Relaxed point defects in Pb4Zr3TiO12 (I4mm)

Each is one defect in a periodic cell, named by the atoms that it adds and removes. Nearby atoms may have rearranged, and its site needn't be the most stable one. Unless it was free, the lattice is the bulk crystal's, which may come from another functional.

One O vacancy (O47Pb16Ti4Zr12), relaxed in HSE06:
79
Lattice="-8.1267 8.1267 0 8.1267 8.1267 0 0 -8.1267 -8.5751" pbc="T T T"
Pb -2.022 -1.801 -8.48
Pb -2.022 1.801 -8.48
Pb -1.628 -6.146 -8.437
Pb -1.628 6.146 -8.437
O -0.077 -4.288 -8.103
O 4.18 0 -8.147
O -0.077 4.288 -8.103
O -3.684 0 -8.039
O -0.411 0 -7.976
O -4.003 4.029 -7.993
O 4.124 4.098 -7.993
O -0.169 8.127 -7.973
Ti -4.036 4.054 -6.261
Ti 4.091 4.072 -6.261
O 2.005 0 -6.19
Zr 4.054 0 -6.158
Zr 0.079 -4.074 -6.132
Zr -4.019 0 -6.078
Zr 0.079 4.074 -6.132
Zr -0.008 0 -6
Zr 0.037 8.127 -6.006
O -0.213 -2.061 -5.854
O -0.213 2.061 -5.854
O -6.007 4.071 -5.883
O 2.12 4.056 -5.883
O 2.06 8.127 -5.875
O -4.048 2.111 -5.797
O 4.083 2.12 -5.821
O -2.143 4.072 -5.776
O 5.984 4.055 -5.776
O -4.044 6.007 -5.821
O 4.079 6.016 -5.797
O -0.198 6.083 -5.799
O -0.198 10.17 -5.799
O -2.07 8.127 -5.625
O -2.071 0 -5.51
Pb 6.036 2.125 -4.351
Pb -2.091 6.002 -4.351
Pb -1.971 2.205 -4.281
Pb 6.155 5.922 -4.281
Pb 2.304 2.344 -4.188
Pb -5.823 5.783 -4.188
Pb -5.755 2.027 -4.115
Pb 2.372 6.099 -4.115
O -4.269 8.127 -3.866
O 0.02 4.001 -3.823
O 0.02 12.252 -3.823
O 0.164 0 -3.735
O 3.883 4.045 -3.688
O -4.244 4.082 -3.688
O 0.154 8.127 -3.682
O 3.794 8.127 -3.744
Ti 0.075 0 -2.004
Ti -0.152 8.127 -1.98
Zr -0.001 4.109 -1.856
Zr -4.121 8.127 -1.932
Zr -0.001 12.144 -1.856
Zr 4.275 8.127 -1.768
Zr -4.051 4.019 -1.699
Zr 4.075 4.107 -1.699
O -1.994 8.127 -1.694
O 6.231 8.127 -1.733
O -2.026 3.906 -1.6
O 0.042 6.202 -1.576
O 3.717 6.16 -1.625
O 0.042 10.051 -1.576
O 3.717 10.094 -1.625
O -2.026 12.348 -1.6
O 0.032 1.907 -1.528
O 1.996 3.865 -1.493
O -4.057 6.115 -1.485
O -6.147 8.127 -1.465
O -4.057 10.138 -1.485
O 1.996 12.389 -1.493
O 0.032 14.346 -1.528
Pb 1.952 2.035 -0.046
Pb 1.904 6.502 -0.021
Pb 1.904 9.752 -0.021
Pb 1.952 14.219 -0.046
